Relaxed point defects in LuThCuS4 (P4122)

Each is one defect in a periodic cell, named by the atoms that it adds and removes. Nearby atoms may have rearranged, and its site needn't be the most stable one. Unless it was free, the lattice is the bulk crystal's, which may come from another functional.

One S vacancy (Cu12Lu12S47Th12), relaxed in r2SCAN:
83
Lattice="7.7766 7.7766 0 -7.7766 0 -11.0008 7.7766 15.5533 22.0017" pbc="T T T"
S 0.078 6.006 -8.19
S -1.896 4.021 -5.456
Lu -0.004 5.998 -5.497
S 1.846 7.812 -5.375
Cu -2.012 1.986 -4.143
S -0.115 5.911 -2.812
S 3.746 9.696 -2.79
S -0.101 1.861 -2.704
Th 1.769 3.904 -2.738
S -4.018 5.888 -2.675
S 3.76 5.876 -2.696
Lu 1.787 7.779 -2.749
S -0.113 9.637 -2.662
Th 1.732 11.689 -2.747
Cu -1.992 5.808 -1.372
Lu -0.056 1.775 -0.08
S 1.868 7.69 -0.061
S -1.887 3.777 -0.005
S 5.854 7.687 0.041
Lu -0.009 9.572 0.009
Th 3.857 9.6 -0.008
S 1.831 3.72 0.088
S -1.87 7.683 0.083
S 1.867 11.562 0.055
Cu 1.965 5.784 1.374
Cu 1.993 13.567 1.385
S 3.984 5.842 2.721
Lu 5.842 7.729 2.699
Lu -1.802 7.762 2.748
S 0.092 9.624 2.682
S 4.064 13.58 2.698
S 0.097 5.903 2.836
Cu 8.129 9.382 2.766
S 4.007 9.71 2.793
Th 6.063 11.625 2.778
Cu 1.967 9.779 4.14
S 5.919 7.92 5.362
S 5.884 15.667 5.422
S 1.87 4.163 5.537
Th 3.893 6.017 5.541
S 1.893 11.79 5.468
S 5.904 11.789 5.543
Th 3.891 13.763 5.493
Lu 7.781 13.816 5.526
S 1.877 7.912 5.592
Cu 5.793 9.758 6.877
Cu 5.79 17.553 6.875
S 3.77 9.686 8.219
S -0.088 13.706 8.182
S 7.662 13.734 8.192
Lu 1.814 15.558 8.243
S 3.759 17.467 8.202
Th 1.774 11.676 8.261
S 3.769 13.669 8.291
Lu 9.58 15.571 8.268
S 7.683 17.43 8.33
Cu 5.792 13.575 9.636
S 1.836 15.48 10.948
S 9.647 15.465 10.939
Th 3.89 9.564 11.012
S 5.883 11.549 10.977
Th 3.902 17.33 10.999
Lu 7.783 17.356 11
S 5.892 19.332 10.959
S 5.927 15.458 11.063
S 9.674 19.332 11.051
Cu 1.985 13.577 12.385
S 4.018 13.653 13.707
Lu 6.004 15.55 13.735
S 4.138 17.446 13.713
S 7.908 17.41 13.673
Th 6.006 11.658 13.772
S 7.89 13.673 13.835
S 11.793 17.434 13.801
Th 6.042 19.432 13.755
Cu 9.769 17.543 15.141
S 5.918 15.65 16.419
Lu 7.774 13.762 16.509
S 9.656 19.561 16.471
Th 11.651 21.57 16.501
S 5.879 11.797 16.558
S 9.653 15.642 16.578
Cu 13.562 21.331 20.614
